Relaxed point defects in SnS2 (P-3m1)

Each is one defect in a periodic cell, named by the atoms that it adds and removes. Nearby atoms may have rearranged, and its site needn't be the most stable one. Unless it was free, the lattice is the bulk crystal's, which may come from another functional.

P in place of one S atom (PS35Sn18, charge -1), relaxed in r2SCAN+rVV10:
54
Lattice="10.9821 0 0 5.491 9.5107 0 0 0 11.9296" pbc="T T T"
Sn 10.986 0.065 0.044
Sn 9.207 3.145 0.04
Sn 12.765 3.146 0.042
Sn 5.495 3.161 0.022
Sn 7.336 6.351 0.016
Sn 14.637 6.352 0.021
S 10.978 8.451 1.422
S 3.688 2.087 1.471
S 7.289 2.088 1.47
P 10.984 2.119 1.549
S 5.488 5.282 1.476
S 9.15 5.319 1.465
S 12.805 5.322 1.468
S 7.35 8.436 1.467
S 14.605 8.439 1.472
S 1.85 1.062 4.488
S 5.505 1.054 4.498
S 9.158 1.06 4.488
S 3.675 4.238 4.487
S 7.333 4.237 4.484
S 10.992 4.248 4.491
S 5.5 7.404 4.483
S 9.172 7.407 4.499
S 12.816 7.411 4.496
Sn 0.006 0.001 5.948
Sn 1.834 3.175 5.948
Sn 9.154 3.173 5.948
Sn 7.326 6.347 5.95
Sn 3.665 0.003 5.965
Sn 7.327 0.002 5.967
Sn 5.496 3.171 5.95
Sn 10.991 6.345 5.971
Sn 14.643 6.347 5.952
S 3.656 2.122 7.42
S 7.318 2.118 7.422
S 10.978 2.111 7.413
S 5.486 5.282 7.414
S 9.141 5.279 7.419
S 12.82 5.274 7.426
S 7.31 8.449 7.422
S 10.977 8.454 7.434
S 14.649 8.45 7.424
S 1.876 1.05 10.422
S 9.132 1.048 10.423
S 5.505 1.074 10.446
S 10.998 4.274 10.418
S 9.158 7.405 10.443
S 12.833 7.404 10.444
S 3.66 4.228 10.51
S 7.352 4.221 10.51
S 5.501 7.434 10.511
Sn 3.657 0.009 11.901
Sn 7.335 0.008 11.901
Sn 10.986 6.335 11.898

P in place of one S atom (PS35Sn18, charge +1), relaxed in r2SCAN+rVV10:
54
Lattice="10.9821 0 0 5.491 9.5107 0 0 0 11.9296" pbc="T T T"
Sn 5.466 3.129 0.004
Sn 14.598 6.332 0.012
Sn 9.074 9.474 0.05
Sn 7.26 6.3 0.055
Sn 10.907 6.283 0.052
Sn 12.72 9.453 0.084
Sn 9.06 3.068 0.424
Sn 16.337 9.481 0.426
S 3.542 2.129 1.444
S 12.763 5.168 1.447
S 5.404 5.226 1.478
S 10.892 8.395 1.506
S 7.055 2.023 1.617
S 9.073 5.336 1.596
S 14.435 8.261 1.62
S 7.334 8.358 1.589
P 10.739 1.972 2.195
S 9.5 1.26 3.811
S 2.051 1.109 4.362
S 3.745 4.282 4.413
S 7.35 4.294 4.363
S 11.137 4.39 4.366
S 5.566 7.39 4.356
S 5.581 1.037 4.498
S 9.234 7.449 4.489
S 12.84 7.485 4.489
Sn 0.141 0.049 5.658
Sn 9.266 3.266 5.663
Sn 1.926 3.223 5.852
Sn 5.56 3.21 5.877
Sn 3.727 6.389 5.872
Sn 7.384 6.379 5.897
Sn 3.69 0.03 5.974
Sn 11.023 6.357 5.967
Sn 12.684 9.434 6.09
S 7.502 2.134 7.218
S 10.998 2.12 7.158
S 14.753 8.599 7.217
S 9.18 5.225 7.328
S 5.547 5.32 7.348
S 7.281 8.507 7.334
S 3.72 2.169 7.378
S 12.886 5.306 7.369
S 10.948 8.434 7.525
S 3.733 4.27 10.361
S 5.431 1.015 10.496
S 9.091 7.363 10.509
S 12.748 7.358 10.505
S 7.389 4.137 10.62
S 5.45 7.501 10.627
S 1.645 1.025 10.658
S 9.114 1.038 10.735
S 10.865 4.081 10.655
Sn 1.965 3.246 11.736

P in place of one S atom (PS35Sn18, charge +3), loosely relaxed in r2SCAN+rVV10:
54
Lattice="10.9821 0 0 5.491 9.5107 0 0 0 11.9296" pbc="T T T"
Sn 5.496 3.152 0.007
Sn 10.99 6.343 0.008
Sn 3.678 6.357 0.024
Sn 7.312 6.357 0.027
Sn 9.173 9.492 0.12
Sn 12.804 9.49 0.123
Sn 5.498 9.426 0.611
S 9.172 5.179 1.434
S 12.785 5.17 1.439
S 3.644 2.153 1.495
S 7.332 2.15 1.496
S 5.485 5.24 1.46
S 10.977 8.412 1.545
S 7.481 8.278 1.68
S 14.482 8.278 1.674
P 10.967 1.737 2.778
S 1.622 1.211 4.043
S 9.362 1.173 4.062
S 3.69 4.282 4.37
S 7.307 4.278 4.372
S 10.985 4.433 4.35
S 5.498 7.415 4.417
S 5.5 0.985 4.52
S 9.175 7.477 4.543
S 12.801 7.488 4.544
Sn 9.176 3.257 5.746
Sn 12.785 3.264 5.743
Sn 5.487 3.186 5.83
Sn 5.484 9.495 5.839
Sn 3.665 6.347 5.91
Sn 7.305 6.348 5.91
Sn 10.984 6.324 6.01
Sn 9.282 9.414 6.141
Sn 12.68 9.411 6.15
S 10.973 2.119 7.181
S 3.558 2.112 7.255
S 7.399 2.112 7.259
S 9.11 5.244 7.365
S 12.832 5.238 7.378
S 5.475 5.267 7.354
S 7.268 8.522 7.359
S 14.684 8.514 7.367
S 10.973 8.381 7.627
S 3.753 4.277 10.376
S 7.252 4.285 10.375
S 5.513 1.048 10.519
S 10.993 4.182 10.484
S 9.149 7.417 10.51
S 12.844 7.422 10.505
S 5.5 7.576 10.667
S 1.698 1.025 10.787
S 9.324 1.021 10.799
Sn 2.009 3.262 11.76
Sn 8.983 3.266 11.758

P in place of one S atom (PS35Sn18, atomic moments summing to 0.6 μB), relaxed in r2SCAN+rVV10:
54
Lattice="10.9821 0 0 5.491 9.5107 0 0 0 11.9296" pbc="T T T"
Sn 3.662 0.001 0.002
Sn 7.321 -0.001 0.002
Sn 5.498 3.164 0.016
Sn 7.33 6.349 0.01
Sn 10.983 6.343 0.006
Sn 14.641 6.354 0.016
Sn 1.884 3.201 0.054
Sn 9.119 3.183 0.058
Sn 5.485 9.483 0.058
S 3.7 2.1 1.491
S 7.277 2.096 1.491
P 10.988 2.12 1.453
S 5.488 5.283 1.467
S 9.132 5.321 1.484
S 12.822 5.324 1.491
S 7.344 8.423 1.483
S 14.608 8.425 1.494
S 10.976 8.452 1.463
S 1.834 1.073 4.463
S 5.506 1.062 4.482
S 9.175 1.072 4.463
S 3.677 4.24 4.481
S 7.332 4.24 4.483
S 10.995 4.23 4.467
S 5.503 7.402 4.48
S 9.17 7.406 4.482
S 12.822 7.408 4.474
Sn 0.006 0.004 5.936
Sn 3.668 0.002 5.94
Sn 1.837 3.176 5.938
Sn 5.496 3.174 5.947
Sn 9.159 3.174 5.938
Sn 7.328 6.348 5.947
Sn 10.992 6.348 5.944
Sn 14.644 6.348 5.945
Sn 12.817 9.509 5.941
S 3.653 2.107 7.406
S 7.326 2.107 7.403
S 10.983 2.111 7.402
S 5.487 5.286 7.412
S 9.156 5.28 7.406
S 12.807 5.277 7.41
S 7.319 8.461 7.407
S 10.979 8.455 7.409
S 14.644 8.46 7.407
S 1.842 1.071 10.498
S 5.499 1.066 10.465
S 9.149 1.058 10.491
S 3.674 4.238 10.483
S 7.339 4.228 10.485
S 10.997 4.235 10.501
S 5.498 7.419 10.484
S 9.161 7.403 10.462
S 12.821 7.4 10.465

P in place of one S atom (PS35Sn18, charge +2, atomic moments summing to 0.6 μB), relaxed in r2SCAN+rVV10:
54
Lattice="10.9821 0 0 5.491 9.5107 0 0 0 11.9296" pbc="T T T"
Sn 7.273 6.312 0.047
Sn 14.614 6.318 0.004
Sn 10.932 6.306 0.056
Sn 9.1 9.469 0.059
Sn 12.745 9.468 0.12
Sn 9.028 3.171 0.363
Sn 5.439 9.39 0.37
S 3.545 2.128 1.441
S 12.771 5.16 1.441
S 5.42 5.229 1.468
S 10.914 8.406 1.528
S 7.087 2.062 1.613
S 9.08 5.361 1.602
S 7.361 8.343 1.614
S 14.485 8.261 1.614
P 10.6 1.879 2.216
S 9.482 1.253 3.85
S 2.002 1.108 4.371
S 3.733 4.268 4.413
S 7.332 4.287 4.381
S 11.096 4.36 4.371
S 5.551 7.381 4.384
S 5.577 1.042 4.499
S 9.223 7.443 4.495
S 12.84 7.489 4.502
Sn 0.143 0.014 5.718
Sn 9.226 3.299 5.729
Sn 1.905 3.226 5.855
Sn 5.536 3.204 5.892
Sn 3.708 6.362 5.891
Sn 7.375 6.368 5.907
Sn 3.692 0.026 5.962
Sn 11.015 6.36 5.963
Sn 12.668 9.437 6.112
S 7.477 2.139 7.25
S 10.965 2.108 7.159
S 14.738 8.58 7.238
S 7.292 8.501 7.343
S 3.686 2.152 7.375
S 9.178 5.244 7.357
S 5.543 5.315 7.361
S 12.851 5.297 7.381
S 10.935 8.427 7.531
S 3.736 4.264 10.346
S 5.459 1.012 10.513
S 9.109 7.365 10.513
S 12.777 7.389 10.52
S 1.67 1.006 10.642
S 10.866 4.103 10.647
S 7.387 4.162 10.587
S 5.466 7.479 10.586
S 9.2 1.075 10.819
Sn 1.97 3.24 11.719
Sn 5.467 3.138 11.927
